Relaxed structures from a DFT study of the step Si-H* + SiMe3(NMe2) → Si-SiMe3* + HNMe2 on Si(111), with one H on each top Si atom

They can include metastable forms, forms that only their symmetry keeps from distorting, and reference structures, such as a clean host or a free molecule. Many lattices were held, and may come from another functional. Learned potentials proposed many of the starting structures, and made any amorphous part.

A slab (3 C, 26 H and 55 Si atoms), relaxed in r2SCAN+rVV10 with the first 27 atoms held:
84
Lattice="11.531 0 0 -5.7655 9.9861 0 0 0 23" pbc="T T F"
H 1.922 1.11 4.75
H 5.765 1.11 4.75
H 9.609 1.11 4.75
H 0 4.438 4.75
H 3.844 4.438 4.75
H 7.687 4.438 4.75
H -1.922 7.767 4.75
H 1.922 7.767 4.75
H 5.766 7.767 4.75
Si 1.922 1.11 6.246
Si 5.765 1.11 6.246
Si 9.609 1.11 6.246
Si 0 4.438 6.246
Si 3.844 4.438 6.246
Si 7.687 4.438 6.246
Si -1.922 7.767 6.246
Si 1.922 7.767 6.246
Si 5.766 7.767 6.246
Si 0 0 7.03
Si 3.844 0 7.03
Si 7.687 0 7.03
Si -1.922 3.329 7.03
Si 1.922 3.329 7.03
Si 5.766 3.329 7.03
Si -3.844 6.657 7.03
Si 0 6.657 7.03
Si 3.844 6.657 7.03
Si 0.002 0.001 9.376
Si 3.842 0.001 9.375
Si 7.682 0.01 9.376
Si 1.922 3.327 9.376
Si 5.768 3.333 9.383
Si 9.604 3.328 9.383
Si -0.006 6.648 9.376
Si -3.841 6.653 9.383
Si 3.855 6.658 9.376
Si 1.93 5.551 10.141
Si -0.001 8.868 10.141
Si 3.838 8.882 10.141
Si -0.001 2.218 10.162
Si 3.845 2.221 10.162
Si 7.684 2.224 10.188
Si -1.925 5.541 10.188
Si 5.773 5.548 10.188
Si -3.842 8.875 10.162
Si 0.001 2.218 12.512
Si 3.844 2.22 12.512
Si 1.937 5.552 12.481
Si -3.842 8.877 12.512
Si -0.003 8.862 12.481
Si 3.834 8.887 12.481
Si 7.679 2.241 12.551
Si -1.936 5.528 12.55
Si 5.79 5.544 12.55
Si 1.923 7.767 13.25
Si 1.923 1.109 13.272
Si 5.757 1.083 13.253
Si 9.606 1.109 13.27
Si 0.029 4.442 13.252
Si 3.847 4.442 13.27
Si -1.918 7.762 13.269
Si 5.749 7.788 13.252
Si 7.688 4.437 13.409
H 5.707 1 14.74
H 0.129 4.44 14.739
H 1.924 7.766 14.746
H 5.701 7.874 14.739
H 1.923 1.109 14.768
H 9.624 1.072 14.767
H 3.807 4.446 14.767
H -1.895 7.795 14.766
Si 7.691 4.439 15.796
H 5.598 3.086 16.088
H -1.62 3.303 16.082
H -3.965 6.929 16.077
H -1.465 5.057 16.246
H 5.97 6.188 16.249
H 7.038 2.074 16.253
C 6.62 3.059 16.471
C -2.108 4.202 16.465
C 7.032 6.059 16.465
H 6.573 3.169 17.56
H -2.177 4.107 17.555
H 7.154 6.049 17.554

A slab (3 C, 26 H and 55 Si atoms), relaxed in rev-vdW-DF2 with the first 27 atoms held:
84
Lattice="11.531 0 0 -5.7655 9.9861 0 0 0 23" pbc="T T F"
H 1.922 1.11 4.75
H 5.765 1.11 4.75
H 9.609 1.11 4.75
H 0 4.438 4.75
H 3.844 4.438 4.75
H 7.687 4.438 4.75
H -1.922 7.767 4.75
H 1.922 7.767 4.75
H 5.766 7.767 4.75
Si 1.922 1.11 6.246
Si 5.765 1.11 6.246
Si 9.609 1.11 6.246
Si 0 4.438 6.246
Si 3.844 4.438 6.246
Si 7.687 4.438 6.246
Si -1.922 7.767 6.246
Si 1.922 7.767 6.246
Si 5.766 7.767 6.246
Si 0 0 7.03
Si 3.844 0 7.03
Si 7.687 0 7.03
Si -1.922 3.329 7.03
Si 1.922 3.329 7.03
Si 5.766 3.329 7.03
Si -3.844 6.657 7.03
Si 0 6.657 7.03
Si 3.844 6.657 7.03
Si 0.002 0.001 9.385
Si 3.842 0.001 9.385
Si 7.681 0.01 9.385
Si 1.922 3.327 9.385
Si 5.768 3.333 9.393
Si 9.604 3.328 9.393
Si -0.006 6.647 9.385
Si -3.84 6.653 9.393
Si 3.856 6.658 9.385
Si -0.001 2.218 10.181
Si 3.845 2.221 10.181
Si 7.684 2.225 10.207
Si -1.925 5.541 10.208
Si 5.774 5.547 10.207
Si 1.932 5.551 10.159
Si -3.842 8.875 10.181
Si -0.001 8.867 10.159
Si 3.837 8.882 10.159
Si 0.002 2.218 12.539
Si 3.843 2.219 12.539
Si 1.94 5.553 12.506
Si -3.842 8.876 12.539
Si -0.003 8.86 12.507
Si 3.833 8.888 12.506
Si 7.678 2.243 12.578
Si -1.936 5.526 12.578
Si 5.792 5.544 12.578
Si 1.923 1.108 13.31
Si 5.757 1.081 13.287
Si 9.605 1.11 13.307
Si 0.032 4.443 13.286
Si 3.848 4.442 13.307
Si -1.918 7.761 13.307
Si 1.924 7.767 13.287
Si 5.748 7.789 13.287
Si 7.689 4.438 13.452
H 5.705 0.992 14.787
H 1.924 1.108 14.82
H 9.624 1.072 14.817
H 0.136 4.443 14.786
H 3.807 4.444 14.817
H -1.894 7.795 14.817
H 1.925 7.767 14.797
H 5.696 7.879 14.787
Si 7.69 4.438 15.849
H 5.572 3.094 16.144
H -1.618 3.276 16.139
H -3.944 6.943 16.138
H 7.017 2.06 16.3
H -1.445 5.045 16.296
H 5.968 6.211 16.299
C 6.604 3.055 16.527
C -2.1 4.189 16.524
C 7.037 6.071 16.525
H 6.562 3.162 17.627
H -2.169 4.099 17.624
H 7.153 6.057 17.624

A slab (3 C, 26 H and 55 Si atoms), relaxed in PBEsol with the first 27 atoms held:
84
Lattice="11.531 0 0 -5.7655 9.9861 0 0 0 23" pbc="T T F"
H 1.922 1.11 4.75
H 5.765 1.11 4.75
H 9.609 1.11 4.75
H 0 4.438 4.75
H 3.844 4.438 4.75
H 7.687 4.438 4.75
H -1.922 7.767 4.75
H 1.922 7.767 4.75
H 5.766 7.767 4.75
Si 1.922 1.11 6.246
Si 5.765 1.11 6.246
Si 9.609 1.11 6.246
Si 0 4.438 6.246
Si 3.844 4.438 6.246
Si 7.687 4.438 6.246
Si -1.922 7.767 6.246
Si 1.922 7.767 6.246
Si 5.766 7.767 6.246
Si 0 0 7.03
Si 3.844 0 7.03
Si 7.687 0 7.03
Si -1.922 3.329 7.03
Si 1.922 3.329 7.03
Si 5.766 3.329 7.03
Si -3.844 6.657 7.03
Si 0 6.657 7.03
Si 3.844 6.657 7.03
Si 0.002 0.001 9.375
Si 3.842 0.001 9.375
Si 7.681 0.011 9.377
Si 1.922 3.327 9.375
Si 5.769 3.333 9.382
Si 9.603 3.328 9.382
Si -0.007 6.647 9.377
Si -3.841 6.653 9.382
Si 3.856 6.657 9.377
Si 1.93 5.551 10.142
Si -0.001 8.868 10.141
Si 3.838 8.882 10.142
Si -0.001 2.219 10.16
Si 3.845 2.221 10.159
Si 7.684 2.226 10.189
Si -1.926 5.54 10.188
Si 5.774 5.547 10.188
Si -3.842 8.874 10.159
Si 0.001 2.218 12.508
Si 3.844 2.219 12.507
Si -1.941 5.526 12.55
Si 5.794 5.541 12.55
Si 1.936 5.552 12.482
Si -3.842 8.877 12.508
Si -0.002 8.863 12.482
Si 3.835 8.886 12.483
Si 7.68 2.246 12.551
Si 1.923 1.109 13.268
Si 5.759 1.087 13.251
Si 9.607 1.11 13.268
Si 0.025 4.442 13.251
Si 3.849 4.441 13.266
Si -1.919 7.762 13.266
Si 1.924 7.767 13.251
Si 5.751 7.784 13.251
Si 7.689 4.437 13.424
H 5.711 1.015 14.755
H 1.924 1.109 14.777
H 9.628 1.079 14.778
H 0.113 4.437 14.754
H 3.812 4.438 14.777
H -1.902 7.795 14.777
H 1.924 7.767 14.76
H 5.713 7.862 14.754
Si 7.691 4.438 15.817
H 5.576 3.105 16.102
H -1.626 3.274 16.098
H -3.936 6.938 16.095
H 7.018 2.064 16.245
H -1.447 5.044 16.241
H 5.972 6.21 16.244
C 6.609 3.059 16.485
C -2.102 4.191 16.482
C 7.039 6.068 16.482
H 6.57 3.155 17.586
H -2.164 4.109 17.583
H 7.145 6.057 17.583
